Relaxed structures from a DFT study of H2 adsorbed on Si-terminated Mo3Si(110)

They can include metastable forms and reference structures, such as a clean host or a free molecule. Learned potentials proposed many of the starting structures, and made any amorphous part.

A slab (H2Mo48Si24), relaxed in rev-vdW-DF2 with the first 32 atoms held:
74
Lattice="11.9807 0 0 -3.9936 11.2955 0 0 0 22.5" pbc="T T F"
Si 5.99 0 6
Si 9.984 1.412 6
Si 1.997 2.824 6
Si 5.99 4.236 6
Si -1.997 5.648 6
Si 1.997 7.06 6
Si 5.99 8.472 6
Si -1.997 9.884 6
Mo 0.499 0.706 6.865
Mo 3.494 0.706 6.865
Mo -0.499 3.53 6.865
Mo 8.486 3.53 6.865
Mo 4.493 6.354 6.865
Mo 7.488 6.354 6.865
Mo 0.499 9.178 6.865
Mo 3.494 9.178 6.865
Mo 7.987 0.706 7.729
Mo 5.99 2.118 7.729
Mo 3.994 3.53 7.729
Mo 1.997 4.942 7.729
Mo 0 6.354 7.729
Mo -1.997 7.766 7.729
Mo 7.987 9.178 7.729
Mo 5.99 10.589 7.729
Mo 1.498 2.118 8.594
Mo 10.483 2.118 8.594
Mo 6.489 4.942 8.594
Mo 9.485 4.942 8.594
Mo 2.496 7.766 8.594
Mo 5.491 7.766 8.594
Mo -1.498 10.589 8.594
Mo 1.498 10.589 8.594
Si 0.002 0.002 9.448
Si 3.986 1.4 9.433
Si 8 2.832 9.441
Si -0.008 4.224 9.433
Si 4.003 5.661 9.433
Si 7.976 7.048 9.437
Si 0.004 8.486 9.441
Si 3.986 9.87 9.437
Mo 9.449 0.613 10.319
Mo 6.552 0.791 10.316
Mo 5.432 3.444 10.316
Mo 2.558 3.618 10.317
Mo 1.437 6.269 10.316
Mo -1.438 6.441 10.316
Mo -2.571 9.112 10.319
Mo 6.548 9.26 10.318
Mo 2.002 0.719 11.16
Mo 0.01 2.127 11.16
Mo 9.989 3.534 11.16
Mo 7.985 4.935 11.159
Mo 5.985 6.348 11.159
Mo 3.991 7.758 11.159
Mo 1.991 9.173 11.159
Mo 0.002 10.595 11.16
Mo 4.45 2.056 12.105
Mo 7.527 2.177 12.113
Mo 0.455 4.881 12.105
Mo 3.544 5.012 12.1
Mo 8.423 7.679 12.074
Mo -0.457 7.822 12.113
Mo 4.431 10.501 12.074
Mo 7.575 10.713 12.22
Si 6.035 0.06 12.685
Si 9.918 1.361 12.675
Si 2.045 2.893 12.688
Si 5.946 4.17 12.688
Si -1.956 5.71 12.685
Si 1.95 6.996 12.688
Si 6.043 8.547 12.681
Si -2.023 9.805 12.675
H 7.996 10.577 14.083
H 7.307 11.065 14.083

A slab (H2Mo48Si24), relaxed in rev-vdW-DF2 with the first 32 atoms held:
74
Lattice="11.9807 0 0 -3.9936 11.2955 0 0 0 22.5" pbc="T T F"
Si 5.99 0 6
Si 9.984 1.412 6
Si 1.997 2.824 6
Si 5.99 4.236 6
Si -1.997 5.648 6
Si 1.997 7.06 6
Si 5.99 8.472 6
Si -1.997 9.884 6
Mo 0.499 0.706 6.865
Mo 3.494 0.706 6.865
Mo -0.499 3.53 6.865
Mo 8.486 3.53 6.865
Mo 4.493 6.354 6.865
Mo 7.488 6.354 6.865
Mo 0.499 9.178 6.865
Mo 3.494 9.178 6.865
Mo 7.987 0.706 7.729
Mo 5.99 2.118 7.729
Mo 3.994 3.53 7.729
Mo 1.997 4.942 7.729
Mo 0 6.354 7.729
Mo -1.997 7.766 7.729
Mo 7.987 9.178 7.729
Mo 5.99 10.589 7.729
Mo 1.498 2.118 8.594
Mo 10.483 2.118 8.594
Mo 6.489 4.942 8.594
Mo 9.485 4.942 8.594
Mo 2.496 7.766 8.594
Mo 5.491 7.766 8.594
Mo -1.498 10.589 8.594
Mo 1.498 10.589 8.594
Si 0.004 0.015 9.441
Si 3.986 1.398 9.437
Si 7.989 2.826 9.447
Si -0.008 4.224 9.433
Si 4.006 5.656 9.441
Si 7.978 7.048 9.433
Si 0.009 8.485 9.433
Si 3.982 9.872 9.437
Mo 9.409 0.64 10.319
Mo 6.548 0.788 10.318
Mo 5.455 3.437 10.319
Mo 2.559 3.615 10.316
Mo 1.439 6.268 10.316
Mo -1.435 6.442 10.317
Mo -2.557 9.093 10.316
Mo 6.549 9.265 10.316
Mo 1.991 0.702 11.159
Mo 0.002 2.124 11.16
Mo 9.988 3.541 11.16
Mo 7.997 4.95 11.159
Mo 5.995 6.358 11.16
Mo 3.991 7.759 11.159
Mo 1.991 9.172 11.159
Mo -0.003 10.582 11.158
Mo 4.432 2.029 12.075
Mo 0.457 4.879 12.105
Mo 3.534 5 12.113
Mo 8.442 7.704 12.105
Mo -0.449 7.836 12.1
Mo 4.429 10.502 12.074
Mo 7.53 10.646 12.112
Mo 7.574 2.241 12.223
Si 6.043 0.074 12.681
Si 9.957 1.333 12.675
Si 2.042 2.884 12.685
Si 5.925 4.184 12.676
Si -1.948 5.716 12.688
Si 1.952 6.994 12.688
Si 6.032 8.535 12.685
Si -2.044 9.82 12.688
H 7.989 2.107 14.087
H 7.307 2.603 14.084

A slab (H2Mo48Si24), relaxed in rev-vdW-DF2 with the first 32 atoms held:
74
Lattice="11.9807 0 0 -3.9936 11.2955 0 0 0 22.5" pbc="T T F"
Si 5.99 0 6
Si 9.984 1.412 6
Si 1.997 2.824 6
Si 5.99 4.236 6
Si -1.997 5.648 6
Si 1.997 7.06 6
Si 5.99 8.472 6
Si -1.997 9.884 6
Mo 0.499 0.706 6.865
Mo 3.494 0.706 6.865
Mo -0.499 3.53 6.865
Mo 8.486 3.53 6.865
Mo 4.493 6.354 6.865
Mo 7.488 6.354 6.865
Mo 0.499 9.178 6.865
Mo 3.494 9.178 6.865
Mo 7.987 0.706 7.729
Mo 5.99 2.118 7.729
Mo 3.994 3.53 7.729
Mo 1.997 4.942 7.729
Mo 0 6.354 7.729
Mo -1.997 7.766 7.729
Mo 7.987 9.178 7.729
Mo 5.99 10.589 7.729
Mo 1.498 2.118 8.594
Mo 10.483 2.118 8.594
Mo 6.489 4.942 8.594
Mo 9.485 4.942 8.594
Mo 2.496 7.766 8.594
Mo 5.491 7.766 8.594
Mo -1.498 10.589 8.594
Mo 1.498 10.589 8.594
Si 0.009 0.014 9.437
Si 3.984 1.399 9.438
Si 7.997 2.837 9.438
Si -0.01 4.222 9.438
Si 4.003 5.661 9.438
Si 7.978 7.046 9.438
Si 0.01 8.485 9.437
Si 3.984 9.87 9.438
Mo 9.425 0.621 10.317
Mo 6.549 0.791 10.317
Mo 5.431 3.445 10.317
Mo 2.556 3.615 10.317
Mo 1.438 6.269 10.317
Mo -1.437 6.439 10.317
Mo -2.556 9.093 10.317
Mo 6.55 9.263 10.317
Mo 1.997 0.706 11.162
Mo 0 2.118 11.163
Mo 9.984 3.53 11.163
Mo 7.987 4.942 11.163
Mo 5.99 6.354 11.163
Mo 3.993 7.766 11.163
Mo 1.996 9.178 11.163
Mo 0 10.589 11.162
Mo 4.447 2.054 12.105
Mo 7.534 2.183 12.104
Mo 0.453 4.877 12.105
Mo 3.54 5.006 12.104
Mo 8.44 7.701 12.104
Mo -0.454 7.831 12.105
Mo 4.447 10.525 12.105
Mo 7.534 10.654 12.105
Si 6.035 0.064 12.687
Si 9.939 1.348 12.688
Si 2.042 2.887 12.687
Si 5.945 4.172 12.688
Si -1.952 5.712 12.688
Si 1.952 6.996 12.688
Si 6.035 8.536 12.687
Si -2.042 9.82 12.687
H 3.317 0.399 15.206
H 3.32 0.401 15.958

A slab (H2Mo48Si24), relaxed in rev-vdW-DF2 with the first 32 atoms held:
74
Lattice="11.9807 0 0 -3.9936 11.2955 0 0 0 22.5" pbc="T T F"
Si 5.99 0 6
Si 9.984 1.412 6
Si 1.997 2.824 6
Si 5.99 4.236 6
Si -1.997 5.648 6
Si 1.997 7.06 6
Si 5.99 8.472 6
Si -1.997 9.884 6
Mo 0.499 0.706 6.865
Mo 3.494 0.706 6.865
Mo -0.499 3.53 6.865
Mo 8.486 3.53 6.865
Mo 4.493 6.354 6.865
Mo 7.488 6.354 6.865
Mo 0.499 9.178 6.865
Mo 3.494 9.178 6.865
Mo 7.987 0.706 7.729
Mo 5.99 2.118 7.729
Mo 3.994 3.53 7.729
Mo 1.997 4.942 7.729
Mo 0 6.354 7.729
Mo -1.997 7.766 7.729
Mo 7.987 9.178 7.729
Mo 5.99 10.589 7.729
Mo 1.498 2.118 8.594
Mo 10.483 2.118 8.594
Mo 6.489 4.942 8.594
Mo 9.485 4.942 8.594
Mo 2.496 7.766 8.594
Mo 5.491 7.766 8.594
Mo -1.498 10.589 8.594
Mo 1.498 10.589 8.594
Si 0.01 0.014 9.438
Si 3.984 1.399 9.437
Si 7.997 2.837 9.438
Si -0.009 4.222 9.438
Si 4.003 5.661 9.438
Si 7.978 7.046 9.438
Si 0.01 8.485 9.438
Si 3.984 9.87 9.437
Mo 9.425 0.621 10.317
Mo 6.55 0.791 10.317
Mo 5.431 3.445 10.317
Mo 2.556 3.615 10.317
Mo 1.438 6.269 10.317
Mo -1.438 6.439 10.317
Mo -2.556 9.093 10.317
Mo 6.55 9.263 10.317
Mo 1.997 0.706 11.163
Mo 0 2.118 11.163
Mo 9.984 3.53 11.163
Mo 7.987 4.942 11.163
Mo 5.99 6.354 11.163
Mo 3.994 7.766 11.163
Mo 1.997 9.178 11.162
Mo 0.001 10.59 11.162
Mo 4.447 2.053 12.105
Mo 7.534 2.183 12.104
Mo 0.453 4.877 12.104
Mo 3.54 5.007 12.104
Mo 8.441 7.701 12.104
Mo -0.454 7.83 12.105
Mo 4.447 10.525 12.105
Mo 7.534 10.654 12.104
Si 6.036 0.064 12.686
Si 9.939 1.348 12.687
Si 2.042 2.888 12.688
Si 5.945 4.172 12.687
Si -1.951 5.712 12.688
Si 1.952 6.997 12.687
Si 6.036 8.536 12.688
Si -2.041 9.82 12.687
H 0.816 9.536 15.186
H 0.823 9.57 15.937

A slab (H2Mo48Si24), relaxed in rev-vdW-DF2 with the first 32 atoms held:
74
Lattice="11.9807 0 0 -3.9936 11.2955 0 0 0 22.5" pbc="T T F"
Si 5.99 0 6
Si 9.984 1.412 6
Si 1.997 2.824 6
Si 5.99 4.236 6
Si -1.997 5.648 6
Si 1.997 7.06 6
Si 5.99 8.472 6
Si -1.997 9.884 6
Mo 0.499 0.706 6.865
Mo 3.494 0.706 6.865
Mo -0.499 3.53 6.865
Mo 8.486 3.53 6.865
Mo 4.493 6.354 6.865
Mo 7.488 6.354 6.865
Mo 0.499 9.178 6.865
Mo 3.494 9.178 6.865
Mo 7.987 0.706 7.729
Mo 5.99 2.118 7.729
Mo 3.994 3.53 7.729
Mo 1.997 4.942 7.729
Mo 0 6.354 7.729
Mo -1.997 7.766 7.729
Mo 7.987 9.178 7.729
Mo 5.99 10.589 7.729
Mo 1.498 2.118 8.594
Mo 10.483 2.118 8.594
Mo 6.489 4.942 8.594
Mo 9.485 4.942 8.594
Mo 2.496 7.766 8.594
Mo 5.491 7.766 8.594
Mo -1.498 10.589 8.594
Mo 1.498 10.589 8.594
Si 0.009 0.014 9.438
Si 3.984 1.399 9.438
Si 7.997 2.837 9.438
Si -0.01 4.222 9.438
Si 4.003 5.661 9.438
Si 7.978 7.046 9.438
Si 0.01 8.485 9.438
Si 3.984 9.87 9.438
Mo 9.425 0.621 10.318
Mo 6.549 0.791 10.317
Mo 5.431 3.445 10.317
Mo 2.556 3.615 10.317
Mo 1.438 6.269 10.317
Mo -1.437 6.439 10.317
Mo -2.556 9.093 10.318
Mo 6.55 9.263 10.317
Mo 1.997 0.706 11.162
Mo 0 2.118 11.163
Mo 9.984 3.53 11.163
Mo 7.987 4.942 11.163
Mo 5.99 6.354 11.163
Mo 3.994 7.766 11.163
Mo 1.997 9.178 11.163
Mo 0 10.589 11.162
Mo 4.448 2.054 12.105
Mo 7.534 2.183 12.104
Mo 0.453 4.877 12.105
Mo 3.54 5.007 12.104
Mo 8.44 7.701 12.104
Mo -0.453 7.831 12.105
Mo 4.447 10.525 12.105
Mo 7.534 10.654 12.105
Si 6.035 0.064 12.687
Si 9.939 1.348 12.688
Si 2.042 2.888 12.687
Si 5.945 4.172 12.688
Si -1.952 5.712 12.688
Si 1.952 6.996 12.688
Si 6.035 8.536 12.688
Si -2.042 9.82 12.687
H 3.294 0.463 15.207
H 3.3 0.487 15.959
